Relaxed crystal structures

CuAlGe2P4 (I-4), relaxed in r2SCAN+rVV10:
{"group": "I-4", "cell": {"a": 5.38, "c": 10.659}, "sites": [["Cu", "2a", 0, 0, 0], ["Ge", "2b", 0, 0, 0.5], ["Al", "2c", 0, 0.5, 0.25], ["Ge", "2d", 0, 0.5, 0.75], ["P", "8g", 0.2467, 0.2416, 0.1203]]}

CuGaGe2N4 (I-4), relaxed in r2SCAN+rVV10:
{"group": "I-4", "cell": {"a": 4.484, "c": 8.78}, "sites": [["Cu", "2a", 0, 0, 0], ["Ge", "2b", 0, 0, 0.5], ["Ga", "2c", 0, 0.5, 0.25], ["Ge", "2d", 0, 0.5, 0.75], ["N", "8g", 0.2769, 0.2613, 0.1295]]}

CuGe2P3 (Imm2), relaxed in r2SCAN+rVV10:
{"group": "Imm2", "cell": {"a": 11.276, "b": 3.772, "c": 5.348}, "sites": [["Cu", "2a", 0, 0, 0], ["Ge", "4c", 0.3372, 0, -0.0147], ["P", "2b", 0, 0.5, 0.2276], ["P", "4c", 0.3389, 0.5, 0.2528]]}

CuGaGe2P4 (Pmm2), relaxed in r2SCAN+rVV10:
{"group": "Pmm2", "cell": {"a": 7.568, "b": 3.781, "c": 5.387}, "sites": [["Cu", "1a", 0, 0, 0], ["Ga", "1c", 0.5, 0, -0.0249], ["Ge", "2f", 0.2398, 0.5, 0.4903], ["P", "1b", 0, 0.5, 0.222], ["P", "1d", 0.5, 0.5, 0.2386], ["P", "2e", 0.2376, 0, 0.7515]]}

Cu2ZnGe5P8 (P-4), relaxed in r2SCAN+rVV10:
{"group": "P-4", "cell": {"a": 5.36, "c": 10.652}, "sites": [["Zn", "1a", 0, 0, 0], ["Ge", "1b", 0, 0, 0.5], ["Ge", "1c", 0.5, 0.5, 0], ["Ge", "1d", 0.5, 0.5, 0.5], ["Cu", "2g", 0, 0.5, 0.7487], ["Ge", "2g", 0, 0.5, 0.2422], ["P", "4h", 0.2412, 0.7419, 0.8722], ["P", "4h", 0.7461, 0.2424, 0.3682]]}

CuZnGe3P5 (P1), relaxed in r2SCAN+rVV10:
{"group": "P1", "cell": {"a": 5.367, "b": 6.575, "c": 6.552, "alpha": 80.02, "beta": 65.77, "gamma": 65.93}, "sites": [["Cu", "1a", 0, 0, 0], ["Zn", "1a", 0.5957, 0.1984, 0.5961], ["Ge", "1a", 0.2083, 0.4004, 0.1906], ["Ge", "1a", 0.8184, 0.6038, 0.8], ["Ge", "1a", 0.3942, 0.8067, 0.3986], ["P", "1a", 0.1476, 0.2907, 0.9024], ["P", "1a", 0.7544, 0.5029, 0.4991], ["P", "1a", 0.3458, 0.7123, 0.0905], ["P", "1a", 0.9532, 0.9094, 0.7051], ["P", "1a", 0.5589, 0.0987, 0.2872]]}

Cu2ZnGe5P8 (I-4m2), relaxed in r2SCAN+rVV10:
{"group": "I-4m2", "cell": {"a": 7.542, "c": 10.768}, "sites": [["Zn", "2a", 0, 0, 0], ["Ge", "2b", 0, 0, 0.5], ["Cu", "4f", 0, 0.5, -0.0038], ["Ge", "8h", 0.2572, 0.7572, 0.25], ["P", "8i", 0.2545, 0, 0.1187], ["P", "8i", 0.2634, 0, 0.6199]]}

CuGaGe2P4 (P-42m), relaxed in r2SCAN+rVV10:
{"group": "P-42m", "cell": {"a": 5.339, "c": 5.386}, "sites": [["Cu", "1a", 0, 0, 0], ["Ga", "1d", 0.5, 0.5, 0], ["Ge", "2f", 0.5, 0, 0.5], ["P", "4n", 0.2402, 0.2402, 0.2399]]}

Cu2ZnGe5P8 (C2), relaxed in r2SCAN+rVV10:
{"group": "C2", "cell": {"a": 7.58, "b": 10.653, "c": 7.582, "beta": 89.97}, "sites": [["Zn", "2a", 0, 0, 0], ["Ge", "2b", 0, 0.5012, 0.5], ["Ge", "2a", 0, 0.4916, 0], ["Ge", "2b", 0, 0.0095, 0.5], ["Cu", "4c", 0.7496, 0.7507, 0.2521], ["Ge", "4c", 0.7588, 0.2504, 0.2479], ["P", "4c", 0.247, 0.8701, 0.9934], ["P", "4c", 0.9916, 0.1285, 0.7517], ["P", "4c", 0.254, 0.372, 0.4933], ["P", "4c", 0.9941, 0.6318, 0.2474]]}

Cu2ZnGe5P8 (P1), relaxed in r2SCAN+rVV10:
{"group": "P1", "cell": {"a": 5.36, "b": 6.541, "c": 10.009, "alpha": 89.71, "beta": 74.48, "gamma": 65.79}, "sites": [["Zn", "1a", 0, 0, 0], ["Ge", "1a", 0.5104, 0.498, 0.4987], ["Ge", "1a", 0.2577, 0.2483, 0.2453], ["Ge", "1a", 0.752, 0.7501, 0.7532], ["Ge", "1a", 0.6196, 0.6266, 0.1225], ["Ge", "1a", 0.1404, 0.1221, 0.6258], ["Cu", "1a", 0.3768, 0.3753, 0.8727], ["Cu", "1a", 0.8835, 0.8731, 0.376], ["P", "1a", 0.5572, 0.3175, 0.0559], ["P", "1a", 0.3209, 0.0696, 0.8137], ["P", "1a", 0.9504, 0.676, 0.9367], ["P", "1a", 0.1829, 0.9372, 0.1931], ["P", "1a", 0.0637, 0.8134, 0.5575], ["P", "1a", 0.8199, 0.5736, 0.3113], ["P", "1a", 0.4593, 0.1756, 0.4333], ["P", "1a", 0.6865, 0.4304, 0.6937]]}

CuGaGe2P4 (I-42m), relaxed in r2SCAN+rVV10:
{"group": "I-42m", "cell": {"a": 5.338, "c": 10.772}, "sites": [["Cu", "2a", 0, 0, 0], ["Ga", "2b", 0, 0, 0.5], ["Ge", "4d", 0, 0.5, 0.25], ["P", "8i", 0.2416, 0.2416, 0.12]]}
